Relaxed structures: KTa0.25Nb0.75O3/Sr0.5Pb0.5HfO3 on Sr0.5Pb0.5HfO3(001)

Each layer is strained to the substrate's lattice, and an alloy is one ordered cell. In a superlattice, the layers' middles were held while the interfaces relaxed.

Bulk KTa0.25Nb0.75O3, strained in its (001) plane, started from a⁻a⁻c⁻ tilts (KTa0.25Nb0.75O3), relaxed in r2SCAN:
{"group": "P4/mmm", "cell": {"a": 5.797, "c": 7.916}, "sites": [["K", "4i", 0, 0.5, 0.2504], ["Nb", "1b", 0, 0, 0.5], ["Nb", "1c", 0.5, 0.5, 0], ["Nb", "1d", 0.5, 0.5, 0.5], ["O", "2g", 0, 0, 0.2502], ["O", "2h", 0.5, 0.5, 0.2496], ["O", "4j", 0.2493, 0.2493, 0], ["O", "4k", 0.2502, 0.2502, 0.5], ["Ta", "1a", 0, 0, 0]]}

A superlattice of the two layers (13 Hf, 11 K, 8 Nb, 72 O, 6 Pb, 7 Sr and 3 Ta atoms), relaxed in r2SCAN:
120
Lattice="5.797 0 0 0 5.797 0 -0.0001 -0.0001 48.3999" pbc="T T T"
O 4.377 4.391 0.019
O 0.051 0.01 1.954
K 2.958 0.009 2.002
K 0.058 2.911 1.989
O 2.795 2.887 2.04
O 4.326 4.32 3.944
Nb 0.207 0.004 3.977
O 1.418 1.413 3.994
O 4.328 1.481 3.951
Nb 3.106 2.9 3.955
O 1.418 4.389 3.987
O 5.764 5.796 5.942
K 2.955 0.001 5.964
K 0.054 2.9 5.965
O 2.875 2.9 5.952
Ta 0 0 7.916
O 1.445 1.445 7.916
O 4.352 1.445 7.916
Nb 2.898 2.898 7.916
O 1.445 4.352 7.916
O 4.352 4.352 7.916
O 0 0 9.897
K 2.898 0 9.899
K 0 2.898 9.899
O 2.898 2.898 9.892
Nb 0 0 11.875
O 1.45 1.45 11.875
O 4.346 1.45 11.875
Nb 2.898 2.898 11.875
O 1.45 4.346 11.875
O 4.347 4.347 11.875
O 0 0 13.852
K 2.898 0 13.85
K 0 2.898 13.85
O 2.899 2.898 13.857
Ta 0.176 0 15.831
O 1.417 1.415 15.825
O 4.324 1.478 15.843
Nb 3.081 2.899 15.835
O 4.324 4.32 15.842
O 1.418 4.382 15.824
K 2.989 0.003 17.779
K 0.113 2.899 17.802
O 2.812 2.9 17.795
O 5.778 5.794 17.814
O 4.317 1.47 19.729
O 4.3 4.349 19.745
Nb 0.181 0.003 19.794
Nb 3.105 2.906 19.781
O 1.454 1.391 19.872
O 1.448 4.402 19.869
O 2.998 2.863 21.705
O 5.574 5.788 21.697
Sr 2.99 0.058 21.813
K 0.069 2.931 21.8
O 1.678 4.545 23.583
O 1.383 1.531 23.673
Hf 0.053 0.02 23.816
Hf 2.89 2.895 23.826
O 4.183 1.253 23.938
O 4.505 4.206 24.024
Pb 5.764 3.061 25.826
Sr 2.912 5.723 25.809
O 2.597 2.995 25.862
O 0.333 5.658 25.863
O 4.528 4.162 27.634
O 4.122 1.22 27.671
Hf 5.784 0.034 27.923
Hf 2.902 2.906 27.919
O 1.304 1.588 28.197
O 1.633 4.525 28.187
Pb 0.038 3.042 29.941
Sr 2.867 0.137 29.958
O 3.287 2.853 29.965
O 5.407 5.687 29.963
O 1.295 1.604 31.684
O 1.647 4.544 31.758
Hf 0 0 32.012
Hf 2.898 2.898 32.012
O 4.15 1.253 32.266
O 4.502 4.192 32.341
O 0.391 0.072 34.061
Pb 5.75 2.822 34.061
O 2.515 2.939 34.061
Sr 2.923 5.67 34.061
O 4.502 4.192 35.781
O 4.15 1.253 35.855
Hf 0 0 36.109
Hf 2.898 2.898 36.109
O 1.295 1.604 36.438
O 1.647 4.544 36.363
Sr 2.874 0.126 38.158
O 3.282 2.858 38.158
Pb 0.047 2.974 38.158
O 5.406 5.725 38.158
O 1.29 1.607 39.886
O 1.647 4.545 39.96
Hf 2.906 2.897 40.2
Hf 5.791 5.796 40.198
O 4.14 1.245 40.452
O 4.502 4.191 40.529
O 0.361 0.073 42.256
Pb 5.777 2.819 42.269
O 2.534 2.941 42.252
Sr 2.92 5.663 42.26
O 4.111 1.203 44.123
O 4.56 4.137 44.056
Hf 0.022 0.002 44.295
Hf 2.877 2.885 44.299
O 1.706 4.598 44.5
O 1.238 1.658 44.568
O 3.176 2.896 46.343
Sr 2.902 0.061 46.391
Pb 5.736 3.002 46.382
O 5.552 5.711 46.376
O 1.427 1.395 48.171
O 1.428 4.401 48.193
Ta 5.775 0.026 48.393
O 4.384 1.413 48.38
Hf 2.899 2.927 48.391
